Relaxed structures from a DFT study of the reaction Al (adatom) + Ge (top layer) → Al (top layer) + Ge (adatom) (an adatom's exchange into the top layer) on clean Ge(001)-2×1

They can include metastable forms and reference structures, such as a clean host or a free molecule. Learned potentials proposed many of the starting structures, and made any amorphous part.

A slab (AlGe112H32, net moment 1 μB), relaxed in r2SCAN+rVV10 with the first 64 atoms held:
145
Lattice="16.001 0 0 0 16.001 0 0 0 25" pbc="T T F"
H 2 0.829 6
H 6 0.829 6
H 10.001 0.829 6
H 14.001 0.829 6
H 2 3.171 6
H 6 3.171 6
H 10.001 3.171 6
H 14.001 3.171 6
H 2 4.829 6
H 6 4.829 6
H 10.001 4.829 6
H 14.001 4.829 6
H 2 7.171 6
H 6 7.171 6
H 10.001 7.171 6
H 14.001 7.171 6
H 2 8.83 6
H 6 8.83 6
H 10.001 8.83 6
H 14.001 8.83 6
H 2 11.172 6
H 6 11.172 6
H 10.001 11.172 6
H 14.001 11.172 6
H 2 12.83 6
H 6 12.83 6
H 10.001 12.83 6
H 14.001 12.83 6
H 2 15.172 6
H 6 15.172 6
H 10.001 15.172 6
H 14.001 15.172 6
Ge 2 2 7
Ge 6 2 7
Ge 10.001 2 7
Ge 14.001 2 7
Ge 2 6 7
Ge 6 6 7
Ge 10.001 6 7
Ge 14.001 6 7
Ge 2 10.001 7
Ge 6 10.001 7
Ge 10.001 10.001 7
Ge 14.001 10.001 7
Ge 2 14.001 7
Ge 6 14.001 7
Ge 10.001 14.001 7
Ge 14.001 14.001 7
Ge 0 2 8.414
Ge 4 2 8.414
Ge 8.001 2 8.414
Ge 12.001 2 8.414
Ge 0 6 8.414
Ge 4 6 8.414
Ge 8.001 6 8.414
Ge 12.001 6 8.414
Ge 0 10.001 8.414
Ge 4 10.001 8.414
Ge 8.001 10.001 8.414
Ge 12.001 10.001 8.414
Ge 0 14.001 8.414
Ge 4 14.001 8.414
Ge 8.001 14.001 8.414
Ge 12.001 14.001 8.414
Ge 4.053 0.004 9.815
Ge 7.979 0.008 9.817
Ge 12.057 0.002 9.822
Ge 15.988 0.004 9.819
Ge 4.018 4.002 9.824
Ge 7.95 3.996 9.834
Ge 12.016 3.995 9.831
Ge 15.94 3.999 9.823
Ge 4.07 8.004 9.828
Ge 7.989 8.004 9.83
Ge 12.055 8.005 9.834
Ge 15.99 8 9.825
Ge 4.006 11.996 9.82
Ge 7.94 11.994 9.821
Ge 12.013 11.997 9.824
Ge 15.936 11.998 9.821
Ge 2.028 0 11.143
Ge 10.019 0.004 11.134
Ge 1.971 4.002 11.142
Ge 2.037 8.001 11.145
Ge 1.963 11.999 11.143
Ge 9.969 11.971 11.142
Ge 9.981 3.986 11.174
Ge 10.023 8.016 11.169
Ge 6.017 0.017 11.309
Ge 14.031 0.009 11.315
Ge 5.976 4.011 11.331
Ge 13.974 4.001 11.333
Ge 6.04 8.011 11.341
Ge 14.032 8.001 11.329
Ge 5.964 11.988 11.312
Ge 13.973 11.996 11.327
Ge 2.004 2.002 12.529
Ge 2.006 6.001 12.534
Ge 10.009 6 12.541
Ge 2.007 10.001 12.536
Ge 1.988 14.001 12.531
Ge 9.973 13.992 12.466
Ge 10.019 1.965 12.581
Ge 10.024 10.017 12.595
Ge 5.954 14.003 12.729
Ge 5.995 2.009 12.784
Ge 14.016 1.998 12.794
Ge 6.013 6.009 12.8
Ge 14.008 6 12.791
Ge 6.02 10.015 12.813
Ge 14.007 9.995 12.796
Ge 14.012 14.015 12.76
Ge 8.035 13.884 14.014
Ge 11.878 13.987 13.985
Ge 3.913 1.875 14.124
Ge 0.098 2.131 14.127
Ge 8.073 2.152 14.138
Ge 0.093 5.873 14.128
Ge 8.106 5.896 14.135
Ge 3.92 6.136 14.129
Ge 11.923 6.129 14.126
Ge 3.921 9.875 14.132
Ge 11.924 9.857 14.141
Ge 0.091 10.13 14.127
Ge 0.076 13.871 14.127
Ge 3.905 14.131 14.116
Ge 11.946 1.907 14.182
Ge 8.107 10.134 14.197
Ge 3.018 4.007 14.913
Ge 11.011 4.02 14.932
Ge 0.991 8.003 14.915
Ge 9.038 8.009 14.942
Ge 3.012 12.003 14.913
Ge 0.988 15.997 14.911
Ge 8.879 15.98 14.855
Ge 11.425 11.965 15.294
Ge 8.722 12.133 15.632
Ge 11.279 15.847 15.57
Ge 3.381 0 15.735
Ge 0.628 4.002 15.742
Ge 8.628 4.019 15.747
Ge 3.381 8.004 15.744
Ge 11.419 7.989 15.749
Ge 0.618 12.002 15.742
Al 10.533 13.59 16.892

A slab (AlGe112H32, net moment 1 μB), relaxed in r2SCAN+rVV10 with the first 64 atoms held:
145
Lattice="16.001 0 0 0 16.001 0 0 0 25" pbc="T T F"
H 2 0.829 6
H 6 0.829 6
H 10.001 0.829 6
H 14.001 0.829 6
H 2 3.171 6
H 6 3.171 6
H 10.001 3.171 6
H 14.001 3.171 6
H 2 4.829 6
H 6 4.829 6
H 10.001 4.829 6
H 14.001 4.829 6
H 2 7.171 6
H 6 7.171 6
H 10.001 7.171 6
H 14.001 7.171 6
H 2 8.83 6
H 6 8.83 6
H 10.001 8.83 6
H 14.001 8.83 6
H 2 11.172 6
H 6 11.172 6
H 10.001 11.172 6
H 14.001 11.172 6
H 2 12.83 6
H 6 12.83 6
H 10.001 12.83 6
H 14.001 12.83 6
H 2 15.172 6
H 6 15.172 6
H 10.001 15.172 6
H 14.001 15.172 6
Ge 2 2 7
Ge 6 2 7
Ge 10.001 2 7
Ge 14.001 2 7
Ge 2 6 7
Ge 6 6 7
Ge 10.001 6 7
Ge 14.001 6 7
Ge 2 10.001 7
Ge 6 10.001 7
Ge 10.001 10.001 7
Ge 14.001 10.001 7
Ge 2 14.001 7
Ge 6 14.001 7
Ge 10.001 14.001 7
Ge 14.001 14.001 7
Ge 0 2 8.414
Ge 4 2 8.414
Ge 8.001 2 8.414
Ge 12.001 2 8.414
Ge 0 6 8.414
Ge 4 6 8.414
Ge 8.001 6 8.414
Ge 12.001 6 8.414
Ge 0 10.001 8.414
Ge 4 10.001 8.414
Ge 8.001 10.001 8.414
Ge 12.001 10.001 8.414
Ge 0 14.001 8.414
Ge 4 14.001 8.414
Ge 8.001 14.001 8.414
Ge 12.001 14.001 8.414
Ge 7.95 0.005 9.833
Ge 12.016 0.005 9.832
Ge 15.939 0.001 9.823
Ge 4.052 3.996 9.815
Ge 7.979 3.993 9.816
Ge 12.057 3.998 9.822
Ge 15.986 3.996 9.818
Ge 4.006 8.005 9.819
Ge 7.941 8.008 9.821
Ge 12.014 8.004 9.824
Ge 15.935 8.003 9.821
Ge 4.07 11.998 9.827
Ge 7.991 11.998 9.829
Ge 12.056 11.996 9.835
Ge 15.989 12.001 9.826
Ge 4.017 15.999 9.824
Ge 2.026 3.999 11.142
Ge 10.019 3.997 11.135
Ge 1.963 7.999 11.143
Ge 9.969 8.03 11.143
Ge 2.037 12.001 11.144
Ge 1.97 15.997 11.143
Ge 9.981 0.015 11.173
Ge 10.024 11.987 11.171
Ge 13.974 -0.001 11.334
Ge 6.017 3.983 11.308
Ge 14.03 3.99 11.316
Ge 5.965 8.013 11.311
Ge 13.974 8.006 11.327
Ge 6.041 11.99 11.339
Ge 14.032 12 11.331
Ge 5.975 15.991 11.329
Ge 2.004 1.998 12.527
Ge 1.988 5.997 12.532
Ge 9.971 6.009 12.468
Ge 2.009 9.999 12.532
Ge 2.009 14 12.537
Ge 10.008 14.004 12.543
Ge 10.015 2.036 12.581
Ge 10.023 9.985 12.595
Ge 5.955 5.998 12.726
Ge 5.993 1.992 12.784
Ge 14.016 2.003 12.799
Ge 14.011 5.987 12.758
Ge 6.021 9.986 12.812
Ge 14.006 10.006 12.799
Ge 6.013 13.992 12.794
Ge 14.007 14.001 12.792
Ge 11.877 6.021 13.984
Ge 8.035 6.114 14.016
Ge 8.07 1.846 14.138
Ge 0.101 1.866 14.129
Ge 3.912 2.129 14.123
Ge 3.906 5.873 14.114
Ge 0.075 6.127 14.127
Ge 0.095 9.87 14.124
Ge 3.922 10.13 14.129
Ge 11.922 10.148 14.143
Ge 3.926 13.87 14.131
Ge 11.922 13.876 14.129
Ge 0.094 14.127 14.13
Ge 8.102 14.102 14.134
Ge 11.941 2.097 14.182
Ge 8.107 9.864 14.198
Ge 0.989 4.002 14.911
Ge 8.877 4.018 14.858
Ge 3.015 8.002 14.911
Ge 0.996 11.997 14.915
Ge 9.034 11.99 14.941
Ge 3.022 15.998 14.915
Ge 11.006 15.984 14.935
Ge 11.418 8.039 15.296
Ge 11.278 4.158 15.566
Ge 8.716 7.866 15.639
Ge 3.383 4.004 15.734
Ge 0.621 7.998 15.738
Ge 3.387 12 15.743
Ge 11.413 12.015 15.75
Ge 0.633 15.997 15.744
Ge 8.618 15.978 15.749
Al 10.527 6.411 16.894

A slab (AlGe112H32, net moment 1 μB), relaxed in r2SCAN+rVV10 with the first 64 atoms held:
145
Lattice="16.001 0 0 0 16.001 0 0 0 25" pbc="T T F"
H 2 0.829 6
H 6 0.829 6
H 10.001 0.829 6
H 14.001 0.829 6
H 2 3.171 6
H 6 3.171 6
H 10.001 3.171 6
H 14.001 3.171 6
H 2 4.829 6
H 6 4.829 6
H 10.001 4.829 6
H 14.001 4.829 6
H 2 7.171 6
H 6 7.171 6
H 10.001 7.171 6
H 14.001 7.171 6
H 2 8.83 6
H 6 8.83 6
H 10.001 8.83 6
H 14.001 8.83 6
H 2 11.172 6
H 6 11.172 6
H 10.001 11.172 6
H 14.001 11.172 6
H 2 12.83 6
H 6 12.83 6
H 10.001 12.83 6
H 14.001 12.83 6
H 2 15.172 6
H 6 15.172 6
H 10.001 15.172 6
H 14.001 15.172 6
Ge 2 2 7
Ge 6 2 7
Ge 10.001 2 7
Ge 14.001 2 7
Ge 2 6 7
Ge 6 6 7
Ge 10.001 6 7
Ge 14.001 6 7
Ge 2 10.001 7
Ge 6 10.001 7
Ge 10.001 10.001 7
Ge 14.001 10.001 7
Ge 2 14.001 7
Ge 6 14.001 7
Ge 10.001 14.001 7
Ge 14.001 14.001 7
Ge 0 2 8.414
Ge 4 2 8.414
Ge 8.001 2 8.414
Ge 12.001 2 8.414
Ge 0 6 8.414
Ge 4 6 8.414
Ge 8.001 6 8.414
Ge 12.001 6 8.414
Ge 0 10.001 8.414
Ge 4 10.001 8.414
Ge 8.001 10.001 8.414
Ge 12.001 10.001 8.414
Ge 0 14.001 8.414
Ge 4 14.001 8.414
Ge 8.001 14.001 8.414
Ge 12.001 14.001 8.414
Ge 7.994 0.004 9.831
Ge 12.059 -0.001 9.827
Ge 4.012 4.005 9.817
Ge 7.95 3.999 9.827
Ge 12.023 4.007 9.821
Ge 15.943 4.001 9.818
Ge 4.058 8.003 9.818
Ge 7.989 7.996 9.832
Ge 12.05 7.993 9.836
Ge 15.987 8.004 9.82
Ge 4.017 12.004 9.831
Ge 7.941 12.003 9.831
Ge 12.005 12.002 9.831
Ge 15.936 12.001 9.822
Ge 4.046 15.99 9.804
Ge 15.99 15.998 9.818
Ge 1.972 4 11.142
Ge 2.029 8.005 11.14
Ge 1.965 12.002 11.144
Ge 2.03 15.998 11.141
Ge 9.988 4.01 11.152
Ge 10.022 7.98 11.184
Ge 9.964 12.018 11.169
Ge 10.038 15.992 11.171
Ge 5.97 4.015 11.311
Ge 13.981 4.005 11.322
Ge 6.021 8.015 11.319
Ge 14.032 8.01 11.321
Ge 5.976 12.015 11.342
Ge 13.969 12.002 11.325
Ge 6.003 15.966 11.287
Ge 14.037 15.986 11.315
Ge 2.013 1.999 12.529
Ge 10.097 2.026 12.541
Ge 1.996 6.003 12.525
Ge 1.996 10.002 12.534
Ge 9.996 9.999 12.546
Ge 1.992 14.002 12.535
Ge 9.971 5.962 12.606
Ge 9.956 14.009 12.582
Ge 5.929 1.974 12.69
Ge 14.037 1.989 12.753
Ge 5.975 6.022 12.772
Ge 14.021 6.014 12.773
Ge 5.994 10.008 12.791
Ge 13.995 10.005 12.788
Ge 6.01 14.012 12.819
Ge 13.983 13.995 12.788
Ge 8.05 1.902 13.881
Ge 12.006 1.824 14.146
Ge 3.921 1.863 14.132
Ge 0.101 2.12 14.112
Ge 0.092 5.871 14.121
Ge 3.902 6.14 14.118
Ge 11.957 6.14 14.133
Ge 3.908 9.877 14.129
Ge 11.911 9.889 14.134
Ge 0.08 10.131 14.127
Ge 8.074 10.174 14.138
Ge 0.072 13.868 14.124
Ge 3.908 14.136 14.127
Ge 11.902 14.141 14.136
Ge 7.996 5.968 14.189
Ge 8.09 13.925 14.192
Ge 3.024 4.001 14.9
Ge 11.241 3.975 14.934
Ge 0.983 8.003 14.912
Ge 8.99 8.063 14.92
Ge 3.006 12.008 14.914
Ge 10.997 12.017 14.912
Ge 0.985 15.991 14.914
Ge 8.872 0.015 15.277
Al 8.76 3.878 15.29
Ge 0.629 3.992 15.728
Ge 3.373 8.004 15.741
Ge 11.383 8.011 15.736
Ge 0.616 12.001 15.739
Ge 3.38 15.999 15.749
Ge 11.419 0.001 15.781
Ge 8.621 12.02 15.757
Ge 7.804 1.872 16.523
